Relaxed structures from a DFT study of the reaction Si2H6(g) → SiH3* + SiH3* (dissociative adsorption; the two halves go to facing atoms of two dimer rows) at whichever two nearby dimer atoms give the lowest path (bare Ge and bare Ge) on clean Ge(001)-2×1, strained by +1.5% in its plane

They can include metastable forms and reference structures, such as a clean host or a free molecule. Learned potentials proposed many of the starting structures, and made any amorphous part.

A slab (Ge112H38Si2), relaxed in r2SCAN+rVV10 with the first 64 atoms held:
152
Lattice="16.241 0 0 0 16.241 0 0 0 27.5" pbc="T T F"
H 2.03 0.848 6
H 6.09 0.848 6
H 10.151 0.848 6
H 14.211 0.848 6
H 2.03 3.212 6
H 6.09 3.212 6
H 10.151 3.212 6
H 14.211 3.212 6
H 2.03 4.908 6
H 6.09 4.908 6
H 10.151 4.908 6
H 14.211 4.908 6
H 2.03 7.272 6
H 6.09 7.272 6
H 10.151 7.272 6
H 14.211 7.272 6
H 2.03 8.969 6
H 6.09 8.969 6
H 10.151 8.969 6
H 14.211 8.969 6
H 2.03 11.333 6
H 6.09 11.333 6
H 10.151 11.333 6
H 14.211 11.333 6
H 2.03 13.029 6
H 6.09 13.029 6
H 10.151 13.029 6
H 14.211 13.029 6
H 2.03 15.393 6
H 6.09 15.393 6
H 10.151 15.393 6
H 14.211 15.393 6
Ge 2.03 2.03 6.987
Ge 6.09 2.03 6.987
Ge 10.151 2.03 6.987
Ge 14.211 2.03 6.987
Ge 2.03 6.09 6.987
Ge 6.09 6.09 6.987
Ge 10.151 6.09 6.987
Ge 14.211 6.09 6.987
Ge 2.03 10.151 6.987
Ge 6.09 10.151 6.987
Ge 10.151 10.151 6.987
Ge 14.211 10.151 6.987
Ge 2.03 14.211 6.987
Ge 6.09 14.211 6.987
Ge 10.151 14.211 6.987
Ge 14.211 14.211 6.987
Ge 0 2.03 8.387
Ge 4.06 2.03 8.387
Ge 8.12 2.03 8.387
Ge 12.181 2.03 8.387
Ge 0 6.09 8.387
Ge 4.06 6.09 8.387
Ge 8.12 6.09 8.387
Ge 12.181 6.09 8.387
Ge 0 10.151 8.387
Ge 4.06 10.151 8.387
Ge 8.12 10.151 8.387
Ge 12.181 10.151 8.387
Ge 0 14.211 8.387
Ge 4.06 14.211 8.387
Ge 8.12 14.211 8.387
Ge 12.181 14.211 8.387
Ge 4.12 -0.001 9.781
Ge 8.107 0 9.785
Ge 12.246 -0.001 9.781
Ge 16.225 0.004 9.779
Ge 4.071 4.06 9.784
Ge 8.054 4.061 9.78
Ge 12.193 4.06 9.785
Ge 16.177 4.061 9.778
Ge 4.12 8.121 9.781
Ge 8.107 8.121 9.785
Ge 12.246 8.12 9.779
Ge 16.225 8.117 9.779
Ge 4.074 12.18 9.782
Ge 8.058 12.181 9.778
Ge 12.2 12.181 9.781
Ge 16.179 12.181 9.775
Ge 2.056 0.004 11.079
Ge 10.188 -0.001 11.083
Ge 1.993 4.059 11.083
Ge 10.112 4.061 11.082
Ge 2.056 8.116 11.079
Ge 10.188 8.121 11.081
Ge 1.994 12.18 11.076
Ge 10.12 12.183 11.073
Ge 6.117 -0.001 11.278
Ge 14.243 -0.001 11.278
Ge 6.06 4.06 11.279
Ge 14.183 4.059 11.278
Ge 6.118 8.121 11.277
Ge 14.242 8.12 11.276
Ge 6.064 12.181 11.275
Ge 14.188 12.182 11.275
Ge 2.029 10.143 12.437
Ge 10.159 10.157 12.446
Ge 2.029 14.217 12.434
Ge 2.029 2.032 12.456
Ge 10.151 2.03 12.456
Ge 2.029 6.088 12.454
Ge 10.15 6.092 12.455
Ge 10.158 14.206 12.453
Ge 6.088 2.029 12.727
Ge 14.216 2.03 12.727
Ge 6.088 6.092 12.729
Ge 14.213 6.089 12.727
Ge 6.09 10.152 12.724
Ge 14.228 10.151 12.723
Ge 6.089 14.209 12.727
Ge 14.232 14.21 12.728
Ge 3.963 1.904 14.046
Ge 12.087 1.908 14.042
Ge 0.1 2.152 14.048
Ge 8.215 2.154 14.043
Ge 0.098 5.962 14.045
Ge 8.214 5.965 14.045
Ge 3.962 6.218 14.046
Ge 12.085 6.214 14.042
Ge 3.938 10.029 13.994
Ge 12.097 10.022 14.032
Ge 0.112 10.287 14.045
Ge 8.229 10.27 14.027
Ge 0.118 14.072 14.048
Ge 8.224 14.089 14.04
Ge 3.935 14.337 13.995
Ge 12.099 14.34 14.037
Ge 9.12 0.004 14.817
Ge 3.065 4.061 14.819
Ge 11.185 4.06 14.815
Ge 0.996 8.123 14.792
Ge 9.121 8.117 14.813
Ge 11.226 12.179 14.811
Ge 1.009 16.235 14.801
Ge 3.108 12.182 14.918
H 6.025 12.368 15.441
Ge 11.523 0.001 15.627
Ge 0.664 4.059 15.63
Ge 8.783 4.058 15.628
Ge 3.385 8.142 15.602
Ge 11.521 8.123 15.624
Ge 8.824 12.176 15.605
Ge 3.402 16.224 15.61
Ge 0.635 12.177 15.686
H 6.466 9.103 16.651
H 3.975 12.09 16.661
Si 5.527 12.122 16.811
Si 6.195 10.075 17.74
H 5.764 13.31 17.667
H 7.433 10.303 18.527
H 5.126 9.558 18.628

A slab (Ge112H38Si2), relaxed in r2SCAN+rVV10 with the first 64 atoms held:
152
Lattice="16.241 0 0 0 16.241 0 0 0 27.5" pbc="T T F"
H 2.03 0.848 6
H 6.09 0.848 6
H 10.151 0.848 6
H 14.211 0.848 6
H 2.03 3.212 6
H 6.09 3.212 6
H 10.151 3.212 6
H 14.211 3.212 6
H 2.03 4.908 6
H 6.09 4.908 6
H 10.151 4.908 6
H 14.211 4.908 6
H 2.03 7.272 6
H 6.09 7.272 6
H 10.151 7.272 6
H 14.211 7.272 6
H 2.03 8.969 6
H 6.09 8.969 6
H 10.151 8.969 6
H 14.211 8.969 6
H 2.03 11.333 6
H 6.09 11.333 6
H 10.151 11.333 6
H 14.211 11.333 6
H 2.03 13.029 6
H 6.09 13.029 6
H 10.151 13.029 6
H 14.211 13.029 6
H 2.03 15.393 6
H 6.09 15.393 6
H 10.151 15.393 6
H 14.211 15.393 6
Ge 2.03 2.03 6.987
Ge 6.09 2.03 6.987
Ge 10.151 2.03 6.987
Ge 14.211 2.03 6.987
Ge 2.03 6.09 6.987
Ge 6.09 6.09 6.987
Ge 10.151 6.09 6.987
Ge 14.211 6.09 6.987
Ge 2.03 10.151 6.987
Ge 6.09 10.151 6.987
Ge 10.151 10.151 6.987
Ge 14.211 10.151 6.987
Ge 2.03 14.211 6.987
Ge 6.09 14.211 6.987
Ge 10.151 14.211 6.987
Ge 14.211 14.211 6.987
Ge 0 2.03 8.387
Ge 4.06 2.03 8.387
Ge 8.12 2.03 8.387
Ge 12.181 2.03 8.387
Ge 0 6.09 8.387
Ge 4.06 6.09 8.387
Ge 8.12 6.09 8.387
Ge 12.181 6.09 8.387
Ge 0 10.151 8.387
Ge 4.06 10.151 8.387
Ge 8.12 10.151 8.387
Ge 12.181 10.151 8.387
Ge 0 14.211 8.387
Ge 4.06 14.211 8.387
Ge 8.12 14.211 8.387
Ge 12.181 14.211 8.387
Ge 4.122 0 9.779
Ge 8.108 0 9.784
Ge 12.248 0 9.778
Ge 16.225 0.003 9.781
Ge 4.072 4.06 9.784
Ge 8.054 4.06 9.778
Ge 12.194 4.06 9.785
Ge 16.176 4.061 9.778
Ge 4.123 8.121 9.78
Ge 8.109 8.12 9.784
Ge 12.248 8.12 9.778
Ge 16.228 8.12 9.783
Ge 4.072 12.181 9.783
Ge 8.056 12.181 9.777
Ge 12.197 12.18 9.783
Ge 16.179 12.181 9.778
Ge 2.059 0.005 11.077
Ge 10.19 -0.001 11.078
Ge 1.992 4.063 11.081
Ge 10.112 4.058 11.079
Ge 2.064 8.124 11.083
Ge 10.19 8.119 11.079
Ge 1.994 12.183 11.082
Ge 10.116 12.176 11.074
Ge 6.119 0 11.274
Ge 6.06 4.061 11.276
Ge 14.183 4.06 11.278
Ge 6.119 8.119 11.275
Ge 14.242 8.121 11.278
Ge 6.062 12.181 11.274
Ge 14.186 12.18 11.277
Ge 14.241 16.239 11.279
Ge 2.036 14.222 12.441
Ge 10.159 14.205 12.443
Ge 2.029 2.034 12.452
Ge 10.152 2.027 12.454
Ge 2.031 6.091 12.453
Ge 10.152 6.088 12.45
Ge 10.154 10.149 12.452
Ge 2.037 10.151 12.453
Ge 6.092 2.03 12.722
Ge 14.215 2.029 12.726
Ge 6.09 6.09 12.727
Ge 14.215 6.09 12.729
Ge 6.093 10.149 12.72
Ge 14.222 10.151 12.727
Ge 6.092 14.212 12.723
Ge 14.224 14.208 12.73
Ge 3.967 1.908 14.037
Ge 12.087 1.906 14.042
Ge 0.099 2.155 14.045
Ge 8.215 2.153 14.043
Ge 0.101 5.966 14.047
Ge 8.218 5.965 14.039
Ge 3.964 6.218 14.044
Ge 12.086 6.216 14.04
Ge 3.961 10.015 14.018
Ge 12.09 10.027 14.039
Ge 0.108 10.282 14.047
Ge 8.216 10.273 14.037
Ge 0.113 14.072 14.045
Ge 8.225 14.084 14.025
Ge 3.95 14.338 14.007
Ge 12.089 14.334 14.037
Ge 3.067 4.061 14.816
Ge 11.187 4.061 14.812
Ge 1.007 8.124 14.803
Ge 9.118 8.12 14.81
Ge 11.188 12.181 14.816
Ge 0.999 16.236 14.8
Ge 9.116 16.238 14.807
Ge 3.124 12.175 14.898
Ge 0.665 4.059 15.631
Ge 8.784 4.06 15.626
Ge 3.402 8.131 15.621
Ge 11.519 8.122 15.625
Ge 8.778 12.183 15.615
Ge 3.396 16.238 15.604
Ge 11.517 16.239 15.623
Ge 0.662 12.174 15.662
H 6.32 14.783 16.489
H 4.134 12.097 16.598
Si 4.061 12.989 17.846
H 2.776 13.719 17.77
Si 5.939 14.392 17.869
H 7.069 13.678 18.512
H 5.595 15.601 18.658
H 4.021 12.015 18.965

A slab (Ge112H38Si2), relaxed in r2SCAN+rVV10 with the first 64 atoms held:
152
Lattice="16.241 0 0 0 16.241 0 0 0 27.5" pbc="T T F"
H 2.03 0.848 6
H 6.09 0.848 6
H 10.151 0.848 6
H 14.211 0.848 6
H 2.03 3.212 6
H 6.09 3.212 6
H 10.151 3.212 6
H 14.211 3.212 6
H 2.03 4.908 6
H 6.09 4.908 6
H 10.151 4.908 6
H 14.211 4.908 6
H 2.03 7.272 6
H 6.09 7.272 6
H 10.151 7.272 6
H 14.211 7.272 6
H 2.03 8.969 6
H 6.09 8.969 6
H 10.151 8.969 6
H 14.211 8.969 6
H 2.03 11.333 6
H 6.09 11.333 6
H 10.151 11.333 6
H 14.211 11.333 6
H 2.03 13.029 6
H 6.09 13.029 6
H 10.151 13.029 6
H 14.211 13.029 6
H 2.03 15.393 6
H 6.09 15.393 6
H 10.151 15.393 6
H 14.211 15.393 6
Ge 2.03 2.03 6.987
Ge 6.09 2.03 6.987
Ge 10.151 2.03 6.987
Ge 14.211 2.03 6.987
Ge 2.03 6.09 6.987
Ge 6.09 6.09 6.987
Ge 10.151 6.09 6.987
Ge 14.211 6.09 6.987
Ge 2.03 10.151 6.987
Ge 6.09 10.151 6.987
Ge 10.151 10.151 6.987
Ge 14.211 10.151 6.987
Ge 2.03 14.211 6.987
Ge 6.09 14.211 6.987
Ge 10.151 14.211 6.987
Ge 14.211 14.211 6.987
Ge 0 2.03 8.387
Ge 4.06 2.03 8.387
Ge 8.12 2.03 8.387
Ge 12.181 2.03 8.387
Ge 0 6.09 8.387
Ge 4.06 6.09 8.387
Ge 8.12 6.09 8.387
Ge 12.181 6.09 8.387
Ge 0 10.151 8.387
Ge 4.06 10.151 8.387
Ge 8.12 10.151 8.387
Ge 12.181 10.151 8.387
Ge 0 14.211 8.387
Ge 4.06 14.211 8.387
Ge 8.12 14.211 8.387
Ge 12.181 14.211 8.387
Ge 4.125 0.001 9.777
Ge 8.109 0 9.784
Ge 12.246 0 9.778
Ge 16.227 0 9.784
Ge 4.071 4.06 9.783
Ge 8.057 4.06 9.779
Ge 12.195 4.058 9.781
Ge 16.175 4.06 9.778
Ge 4.125 8.121 9.777
Ge 8.109 8.122 9.784
Ge 12.243 8.121 9.779
Ge 16.227 8.121 9.785
Ge 4.072 12.18 9.784
Ge 8.059 12.18 9.78
Ge 12.196 12.182 9.781
Ge 16.174 12.18 9.779
Ge 2.068 0.001 11.078
Ge 10.189 0.001 11.081
Ge 1.991 4.06 11.08
Ge 10.118 4.058 11.077
Ge 2.068 8.121 11.079
Ge 10.188 8.124 11.083
Ge 1.991 12.18 11.08
Ge 10.12 12.181 11.079
Ge 6.118 0.003 11.274
Ge 14.238 -0.001 11.278
Ge 6.06 4.06 11.275
Ge 14.181 4.06 11.276
Ge 6.119 8.122 11.274
Ge 14.237 8.121 11.277
Ge 6.062 12.18 11.276
Ge 14.18 12.178 11.279
Ge 10.144 6.085 12.441
Ge 2.027 14.212 12.45
Ge 10.151 14.211 12.45
Ge 2.028 2.03 12.452
Ge 10.15 2.029 12.455
Ge 2.027 6.092 12.451
Ge 2.028 10.15 12.455
Ge 10.146 10.16 12.452
Ge 6.088 2.032 12.724
Ge 14.207 2.029 12.725
Ge 6.086 6.091 12.722
Ge 14.202 6.089 12.724
Ge 14.199 10.148 12.73
Ge 6.09 10.15 12.725
Ge 6.084 14.214 12.72
Ge 14.206 14.209 12.728
Ge 3.962 1.906 14.041
Ge 12.082 1.901 14.046
Ge 0.092 2.153 14.04
Ge 8.212 2.159 14.043
Ge 0.091 5.964 14.039
Ge 8.226 5.956 14.005
Ge 3.962 6.216 14.04
Ge 12.072 6.213 14.035
Ge 3.965 10.026 14.043
Ge 0.09 10.272 14.041
Ge 8.228 10.281 14.016
Ge 0.094 14.085 14.04
Ge 8.21 14.095 14.028
Ge 3.961 14.337 14.039
Ge 12.078 14.331 14.045
Ge 12.072 10.015 14.052
Ge 0.993 -0.001 14.812
Ge 9.111 0.004 14.811
Ge 3.062 4.061 14.81
Ge 11.177 4.058 14.799
Ge 0.99 8.118 14.816
Ge 3.064 12.181 14.81
Ge 11.178 12.175 14.81
Ge 9.066 8.113 14.891
Ge 3.395 0.001 15.627
Ge 0.66 4.06 15.625
Ge 8.781 4.073 15.612
Ge 3.396 8.12 15.627
Ge 0.663 12.179 15.624
Ge 8.77 12.192 15.606
Ge 11.511 16.238 15.628
Ge 11.529 8.103 15.65
H 8.222 7.918 16.644
H 6.787 9.779 17.168
H 10.609 10.468 17.526
Si 7.819 8.897 17.758
Si 9.726 9.962 18.602
H 7.203 7.997 18.766
H 10.463 8.974 19.428
H 9.276 11.086 19.46

A slab (Ge112H40Si2), relaxed in r2SCAN+rVV10 with the first 64 atoms held:
154
Lattice="16.241 0 0 0 16.241 0 0 0 27.5" pbc="T T F"
H 2.03 0.848 6
H 6.09 0.848 6
H 10.151 0.848 6
H 14.211 0.848 6
H 2.03 3.212 6
H 6.09 3.212 6
H 10.151 3.212 6
H 14.211 3.212 6
H 2.03 4.908 6
H 6.09 4.908 6
H 10.151 4.908 6
H 14.211 4.908 6
H 2.03 7.272 6
H 6.09 7.272 6
H 10.151 7.272 6
H 14.211 7.272 6
H 2.03 8.969 6
H 6.09 8.969 6
H 10.151 8.969 6
H 14.211 8.969 6
H 2.03 11.333 6
H 6.09 11.333 6
H 10.151 11.333 6
H 14.211 11.333 6
H 2.03 13.029 6
H 6.09 13.029 6
H 10.151 13.029 6
H 14.211 13.029 6
H 2.03 15.393 6
H 6.09 15.393 6
H 10.151 15.393 6
H 14.211 15.393 6
Ge 2.03 2.03 6.987
Ge 6.09 2.03 6.987
Ge 10.151 2.03 6.987
Ge 14.211 2.03 6.987
Ge 2.03 6.09 6.987
Ge 6.09 6.09 6.987
Ge 10.151 6.09 6.987
Ge 14.211 6.09 6.987
Ge 2.03 10.151 6.987
Ge 6.09 10.151 6.987
Ge 10.151 10.151 6.987
Ge 14.211 10.151 6.987
Ge 2.03 14.211 6.987
Ge 6.09 14.211 6.987
Ge 10.151 14.211 6.987
Ge 14.211 14.211 6.987
Ge 0 2.03 8.387
Ge 4.06 2.03 8.387
Ge 8.12 2.03 8.387
Ge 12.181 2.03 8.387
Ge 0 6.09 8.387
Ge 4.06 6.09 8.387
Ge 8.12 6.09 8.387
Ge 12.181 6.09 8.387
Ge 0 10.151 8.387
Ge 4.06 10.151 8.387
Ge 8.12 10.151 8.387
Ge 12.181 10.151 8.387
Ge 0 14.211 8.387
Ge 4.06 14.211 8.387
Ge 8.12 14.211 8.387
Ge 12.181 14.211 8.387
Ge 4.124 0 9.78
Ge 8.108 0 9.788
Ge 12.244 0 9.78
Ge 16.229 0.001 9.788
Ge 4.078 4.057 9.782
Ge 8.063 4.058 9.779
Ge 12.194 4.058 9.783
Ge 16.18 4.056 9.775
Ge 4.111 8.12 9.779
Ge 8.101 8.121 9.78
Ge 12.231 8.12 9.778
Ge 16.222 8.122 9.78
Ge 4.08 12.183 9.78
Ge 8.065 12.183 9.779
Ge 12.202 12.185 9.778
Ge 16.188 12.182 9.779
Ge 2.069 -0.001 11.088
Ge 10.189 0.002 11.088
Ge 1.999 4.053 11.072
Ge 10.119 4.065 11.086
Ge 2.053 8.121 11.083
Ge 10.173 8.12 11.082
Ge 2.008 12.178 11.081
Ge 10.129 12.186 11.074
Ge 6.115 0.001 11.282
Ge 14.236 0 11.281
Ge 6.068 4.061 11.276
Ge 14.184 4.059 11.271
Ge 6.107 8.12 11.27
Ge 14.227 8.121 11.27
Ge 6.066 12.181 11.275
Ge 14.189 12.184 11.271
Ge 1.975 6.075 12.417
Ge 10.103 6.088 12.442
Ge 1.996 10.157 12.44
Ge 10.12 10.164 12.422
Ge 2.021 2.031 12.458
Ge 10.142 2.034 12.46
Ge 2.024 14.207 12.455
Ge 10.144 14.21 12.455
Ge 6.083 2.033 12.73
Ge 14.204 2.033 12.728
Ge 6.115 6.091 12.725
Ge 14.233 6.087 12.717
Ge 6.119 10.15 12.721
Ge 14.238 10.155 12.716
Ge 6.084 14.209 12.731
Ge 14.206 14.209 12.73
Ge 3.936 6.118 13.95
Ge 0.086 2.157 14.049
Ge 0.122 5.998 14.032
Ge 12.072 6.114 13.975
Ge 3.96 10.114 13.991
Ge 12.076 10.128 13.972
Ge 0.126 10.239 14.035
Ge 8.259 10.236 14.019
Ge 0.091 14.086 14.046
Ge 8.21 14.087 14.046
Ge 3.956 14.345 14.049
Ge 12.078 14.349 14.05
Ge 3.957 1.895 14.052
Ge 12.078 1.893 14.052
Ge 8.206 2.158 14.051
Ge 8.241 6.013 14.057
Ge 0.988 0.002 14.817
Ge 9.108 0.002 14.82
Ge 3.004 4.02 14.827
Ge 11.122 4.015 14.829
Ge 3.006 12.22 14.836
Ge 11.123 12.226 14.826
Ge 0.699 8.118 15.173
Ge 3.204 8.106 15.23
Ge 8.811 8.137 15.221
Ge 11.317 8.121 15.203
Ge 3.389 -0.001 15.636
Ge 11.511 0 15.638
Ge 0.614 4.078 15.621
Ge 8.736 4.076 15.628
Ge 0.616 12.164 15.621
Ge 8.735 12.159 15.612
H 11.884 8.123 16.635
H 0.262 8.114 16.653
H 5.399 7.198 17.358
Si 4.041 7.793 17.432
Si 8.293 8.42 17.534
H 7.065 9.241 17.678
H 3.141 6.825 18.111
H 8.098 7.119 18.222
H 4.092 9.056 18.211
H 9.418 9.142 18.18

A slab (Ge112H38Si2), relaxed in r2SCAN+rVV10 with the first 64 atoms held:
152
Lattice="16.241 0 0 0 16.241 0 0 0 27.5" pbc="T T F"
H 2.03 0.848 6
H 6.09 0.848 6
H 10.151 0.848 6
H 14.211 0.848 6
H 2.03 3.212 6
H 6.09 3.212 6
H 10.151 3.212 6
H 14.211 3.212 6
H 2.03 4.908 6
H 6.09 4.908 6
H 10.151 4.908 6
H 14.211 4.908 6
H 2.03 7.272 6
H 6.09 7.272 6
H 10.151 7.272 6
H 14.211 7.272 6
H 2.03 8.969 6
H 6.09 8.969 6
H 10.151 8.969 6
H 14.211 8.969 6
H 2.03 11.333 6
H 6.09 11.333 6
H 10.151 11.333 6
H 14.211 11.333 6
H 2.03 13.029 6
H 6.09 13.029 6
H 10.151 13.029 6
H 14.211 13.029 6
H 2.03 15.393 6
H 6.09 15.393 6
H 10.151 15.393 6
H 14.211 15.393 6
Ge 2.03 2.03 6.987
Ge 6.09 2.03 6.987
Ge 10.151 2.03 6.987
Ge 14.211 2.03 6.987
Ge 2.03 6.09 6.987
Ge 6.09 6.09 6.987
Ge 10.151 6.09 6.987
Ge 14.211 6.09 6.987
Ge 2.03 10.151 6.987
Ge 6.09 10.151 6.987
Ge 10.151 10.151 6.987
Ge 14.211 10.151 6.987
Ge 2.03 14.211 6.987
Ge 6.09 14.211 6.987
Ge 10.151 14.211 6.987
Ge 14.211 14.211 6.987
Ge 0 2.03 8.387
Ge 4.06 2.03 8.387
Ge 8.12 2.03 8.387
Ge 12.181 2.03 8.387
Ge 0 6.09 8.387
Ge 4.06 6.09 8.387
Ge 8.12 6.09 8.387
Ge 12.181 6.09 8.387
Ge 0 10.151 8.387
Ge 4.06 10.151 8.387
Ge 8.12 10.151 8.387
Ge 12.181 10.151 8.387
Ge 0 14.211 8.387
Ge 4.06 14.211 8.387
Ge 8.12 14.211 8.387
Ge 12.181 14.211 8.387
Ge 4.13 0 9.781
Ge 8.112 0.001 9.779
Ge 12.24 0 9.775
Ge 16.222 0 9.79
Ge 4.084 4.061 9.787
Ge 8.072 4.059 9.778
Ge 12.183 4.056 9.778
Ge 16.165 4.061 9.779
Ge 4.133 8.12 9.776
Ge 8.121 8.121 9.784
Ge 12.229 8.12 9.777
Ge 16.21 8.121 9.784
Ge 4.085 12.177 9.788
Ge 8.073 12.182 9.779
Ge 12.187 12.186 9.775
Ge 16.168 12.179 9.781
Ge 10.185 0.003 11.079
Ge 1.99 4.047 11.069
Ge 10.122 4.07 11.096
Ge 2.062 8.117 11.057
Ge 10.187 8.121 11.101
Ge 1.993 12.181 11.075
Ge 10.127 12.178 11.09
Ge 2.071 16.236 11.082
Ge 6.124 0.001 11.276
Ge 14.229 0.001 11.279
Ge 6.078 4.062 11.275
Ge 14.165 4.059 11.271
Ge 6.126 8.121 11.273
Ge 14.22 8.122 11.276
Ge 6.078 12.18 11.277
Ge 14.167 12.186 11.271
Ge 10.151 2.027 12.449
Ge 2.022 6.09 12.424
Ge 2.035 10.135 12.44
Ge 10.152 14.219 12.445
Ge 2.021 2.029 12.461
Ge 10.122 6.088 12.464
Ge 10.133 10.161 12.452
Ge 2.023 14.201 12.46
Ge 6.112 2.033 12.723
Ge 14.178 2.032 12.726
Ge 6.168 6.092 12.723
Ge 14.143 6.086 12.719
Ge 6.17 10.15 12.724
Ge 14.143 10.159 12.717
Ge 6.113 14.212 12.725
Ge 14.179 14.213 12.728
Ge 3.98 1.895 14.033
Ge 0.07 2.15 14.036
Ge 8.227 2.165 14.05
Ge 0.056 5.934 13.987
Ge 3.999 6.104 13.963
Ge 4.011 10.143 13.986
Ge 8.284 10.199 14.046
Ge 0.053 10.32 13.99
Ge 0.074 14.101 14.032
Ge 8.23 14.08 14.048
Ge 3.981 14.356 14.036
Ge 12.061 1.91 14.056
Ge 8.271 6.049 14.066
Ge 12.038 6.244 14.07
Ge 12.039 10 14.069
Ge 12.059 14.335 14.054
Ge 0.985 0.007 14.813
Ge 9.115 0.002 14.817
Ge 3.038 4.013 14.831
Ge 11.153 4.076 14.791
Ge 0.79 8.129 14.775
Ge 3.041 12.24 14.839
Ge 11.152 12.169 14.791
Ge 3.262 8.119 15.2
Ge 8.93 8.129 15.248
Ge 3.391 0.006 15.623
Ge 11.514 0.002 15.64
Ge 0.628 4.065 15.62
Ge 8.773 4.089 15.603
Ge 0.629 12.189 15.619
Ge 8.77 12.151 15.596
Ge 11.485 8.122 15.706
H 6.316 8.73 16.943
Si 7.693 8.259 17.277
Si 3.486 7.968 17.573
H 4.489 6.942 17.94
H 7.569 6.942 17.957
H 2.157 7.552 18.096
H 8.279 9.236 18.231
H 3.847 9.283 18.156

A slab (Ge112H38Si2), relaxed in r2SCAN+rVV10 with the first 64 atoms held:
152
Lattice="16.241 0 0 0 16.241 0 0 0 27.5" pbc="T T F"
H 2.03 0.848 6
H 6.09 0.848 6
H 10.151 0.848 6
H 14.211 0.848 6
H 2.03 3.212 6
H 6.09 3.212 6
H 10.151 3.212 6
H 14.211 3.212 6
H 2.03 4.908 6
H 6.09 4.908 6
H 10.151 4.908 6
H 14.211 4.908 6
H 2.03 7.272 6
H 6.09 7.272 6
H 10.151 7.272 6
H 14.211 7.272 6
H 2.03 8.969 6
H 6.09 8.969 6
H 10.151 8.969 6
H 14.211 8.969 6
H 2.03 11.333 6
H 6.09 11.333 6
H 10.151 11.333 6
H 14.211 11.333 6
H 2.03 13.029 6
H 6.09 13.029 6
H 10.151 13.029 6
H 14.211 13.029 6
H 2.03 15.393 6
H 6.09 15.393 6
H 10.151 15.393 6
H 14.211 15.393 6
Ge 2.03 2.03 6.987
Ge 6.09 2.03 6.987
Ge 10.151 2.03 6.987
Ge 14.211 2.03 6.987
Ge 2.03 6.09 6.987
Ge 6.09 6.09 6.987
Ge 10.151 6.09 6.987
Ge 14.211 6.09 6.987
Ge 2.03 10.151 6.987
Ge 6.09 10.151 6.987
Ge 10.151 10.151 6.987
Ge 14.211 10.151 6.987
Ge 2.03 14.211 6.987
Ge 6.09 14.211 6.987
Ge 10.151 14.211 6.987
Ge 14.211 14.211 6.987
Ge 0 2.03 8.387
Ge 4.06 2.03 8.387
Ge 8.12 2.03 8.387
Ge 12.181 2.03 8.387
Ge 0 6.09 8.387
Ge 4.06 6.09 8.387
Ge 8.12 6.09 8.387
Ge 12.181 6.09 8.387
Ge 0 10.151 8.387
Ge 4.06 10.151 8.387
Ge 8.12 10.151 8.387
Ge 12.181 10.151 8.387
Ge 0 14.211 8.387
Ge 4.06 14.211 8.387
Ge 8.12 14.211 8.387
Ge 12.181 14.211 8.387
Ge 4.125 0 9.778
Ge 8.107 0 9.786
Ge 12.244 0 9.778
Ge 16.229 0.001 9.785
Ge 4.077 4.057 9.781
Ge 8.064 4.059 9.779
Ge 12.191 4.058 9.783
Ge 16.184 4.056 9.776
Ge 4.111 8.12 9.781
Ge 8.101 8.121 9.782
Ge 12.23 8.12 9.78
Ge 16.223 8.122 9.781
Ge 4.079 12.183 9.781
Ge 8.065 12.182 9.779
Ge 12.2 12.185 9.778
Ge 16.191 12.182 9.781
Ge 2.069 -0.001 11.083
Ge 10.188 0.003 11.083
Ge 2 4.052 11.079
Ge 10.12 4.067 11.092
Ge 2.052 8.121 11.088
Ge 10.173 8.121 11.088
Ge 2.009 12.178 11.09
Ge 10.129 12.185 11.08
Ge 6.116 0.001 11.28
Ge 14.236 0 11.277
Ge 6.068 4.059 11.272
Ge 14.185 4.054 11.266
Ge 6.107 8.12 11.274
Ge 14.228 8.121 11.269
Ge 6.066 12.184 11.271
Ge 14.189 12.188 11.266
Ge 1.984 6.081 12.43
Ge 10.11 10.157 12.435
Ge 2.024 2.026 12.456
Ge 10.144 2.031 12.457
Ge 10.091 6.097 12.458
Ge 2.007 10.149 12.455
Ge 2.027 14.212 12.452
Ge 10.147 14.214 12.452
Ge 6.085 2.032 12.728
Ge 14.204 2.03 12.725
Ge 6.113 6.085 12.722
Ge 14.231 6.084 12.709
Ge 6.117 10.156 12.719
Ge 14.234 10.158 12.709
Ge 6.086 14.21 12.729
Ge 14.206 14.212 12.726
Ge 3.96 1.889 14.049
Ge 12.079 1.89 14.048
Ge 0.086 2.151 14.042
Ge 8.208 2.158 14.048
Ge 0.107 5.991 14.03
Ge 3.946 6.111 13.96
Ge 12.085 6.118 13.984
Ge 3.971 10.119 14.006
Ge 12.087 10.12 13.982
Ge 0.111 10.249 14.032
Ge 8.245 10.242 14.026
Ge 0.092 14.093 14.038
Ge 8.213 14.087 14.042
Ge 3.959 14.35 14.047
Ge 12.079 14.351 14.045
Ge 8.226 6.011 14.067
Ge 0.991 0.003 14.814
Ge 9.11 0.002 14.817
Ge 3.006 4.014 14.813
Ge 11.13 4.017 14.817
Ge 3.008 12.225 14.823
Ge 11.131 12.222 14.814
Ge 0.687 8.121 15.159
Ge 3.195 8.105 15.229
Ge 8.791 8.138 15.218
Ge 11.322 8.118 15.23
Ge 3.391 -0.001 15.639
Ge 11.513 -0.001 15.636
Ge 0.618 4.069 15.611
Ge 8.746 4.072 15.626
Ge 0.62 12.174 15.609
Ge 8.745 12.164 15.61
H 5.372 7.172 17.362
Si 4.019 7.778 17.435
Si 8.267 8.402 17.533
H 7.036 9.218 17.683
H 3.109 6.812 18.106
H 8.076 7.092 18.205
H 4.076 9.035 18.223
H 9.389 9.122 18.19
